Relaxed structures: Pm-3n Nb3Te(110) on Fm-3m Au(110)

1 cell of Nb3Te(110) on 3 of Au(110), with [001] along [1-1-2]; the film is strained by −4.2% and −4.2% in the plane and +3.4% along its normal. The learned potential PET-MAD placed the film on the substrate, for up to three pairs of terminations. DFT then relaxed up to 6 Å on each side of the interface, with the rest of the substrate held and the rest of the film rigid, and the same atoms of each slab alone.

The interface (24 Au, 24 Nb and 8 Te atoms), relaxed in r2SCAN+rVV10:
56
Lattice="2.9074 4.1116 0 -5.8147 4.1116 0 0 0 40.32" pbc="T T F"
Au -1.448 2.052 7.242
Au -4.355 6.164 7.242
Au -1.448 6.164 7.242
Au -5.81 4.108 8.501
Au -2.903 4.108 8.501
Au 0.004 4.108 8.501
Au -1.45 2.054 10.085
Au -4.357 6.166 10.085
Au -1.45 6.166 10.085
Au -5.813 4.112 11.499
Au -2.906 4.112 11.499
Au 0.001 4.112 11.499
Au -1.458 2.041 12.953
Au -4.352 6.144 12.958
Au -1.463 6.171 12.951
Au -2.882 4.092 14.417
Au -0.011 4.071 14.359
Au 2.879 4.108 14.433
Au -1.46 6.246 15.847
Au -1.508 1.99 15.895
Au -4.327 6.084 15.857
Au 0.018 3.971 17.185
Au -2.698 4.186 17.414
Au -0.098 0.154 17.55
Nb -1.176 6.334 18.607
Nb -4.231 6.119 18.656
Nb -1.134 2.477 19.572
Nb 0.497 4.403 19.838
Nb -2.526 7.949 20.445
Nb -2.599 4.861 20.464
Te -0.395 6.42 21.529
Te 1.099 2.268 21.558
Nb -1.053 0.753 22.498
Nb -1.105 3.858 22.494
Nb -3.975 4.35 23.482
Nb -2.537 6.419 23.454
Nb -2.532 1.799 24.401
Nb 0.392 2.815 24.4
Te -0.344 0.251 25.382
Te -1.795 4.362 25.381
Nb -3.97 2.817 26.362
Nb -3.985 5.909 26.362
Nb -1.07 2.307 27.302
Nb 0.384 4.363 27.303
Nb -5.441 3.856 28.238
Nb -2.514 4.87 28.237
Te -3.244 2.303 29.194
Te 1.103 2.314 29.194
Nb -1.081 0.773 30.218
Nb -1.06 3.843 30.221
Nb -3.981 4.366 31.045
Nb -2.524 6.42 31.051
Nb -2.591 1.836 32.019
Nb 0.446 2.778 32.02
Te -0.298 0.218 33.075
Te -1.852 4.394 33.075

The strained slab of Pm-3n Nb3Te(110) alone (24 Nb and 8 Te atoms), relaxed in r2SCAN+rVV10:
32
Lattice="2.9074 4.1116 0 -5.8147 4.1116 0 0 0 28" pbc="T T F"
Nb -4.15 5.954 6.869
Nb -0.971 6.79 6.869
Nb -1.107 2.26 7.77
Nb 0.347 4.316 7.77
Nb -2.578 4.843 8.452
Nb -2.543 7.902 8.452
Te 1.093 2.247 9.627
Te -0.399 6.386 9.627
Nb -1.127 3.816 10.535
Nb 1.82 4.816 10.535
Nb -4.014 4.316 11.527
Nb -2.561 6.372 11.526
Nb 0.355 2.768 12.461
Nb 0.338 5.864 12.462
Te -1.832 4.316 13.443
Te 2.526 4.316 13.444
Nb -4.022 5.862 14.424
Nb -1.1 6.882 14.424
Nb -1.107 2.261 15.364
Nb 0.347 4.316 15.365
Nb -2.551 4.823 16.299
Nb -2.571 7.921 16.3
Te 1.065 2.267 17.256
Te -0.373 6.368 17.256
Nb -1.097 3.796 18.283
Nb 1.789 4.838 18.28
Nb -4.019 4.319 19.107
Nb -2.561 6.374 19.113
Nb 0.409 2.732 20.082
Nb 0.279 5.901 20.081
Te -1.889 4.348 21.137
Te 2.572 4.283 21.137
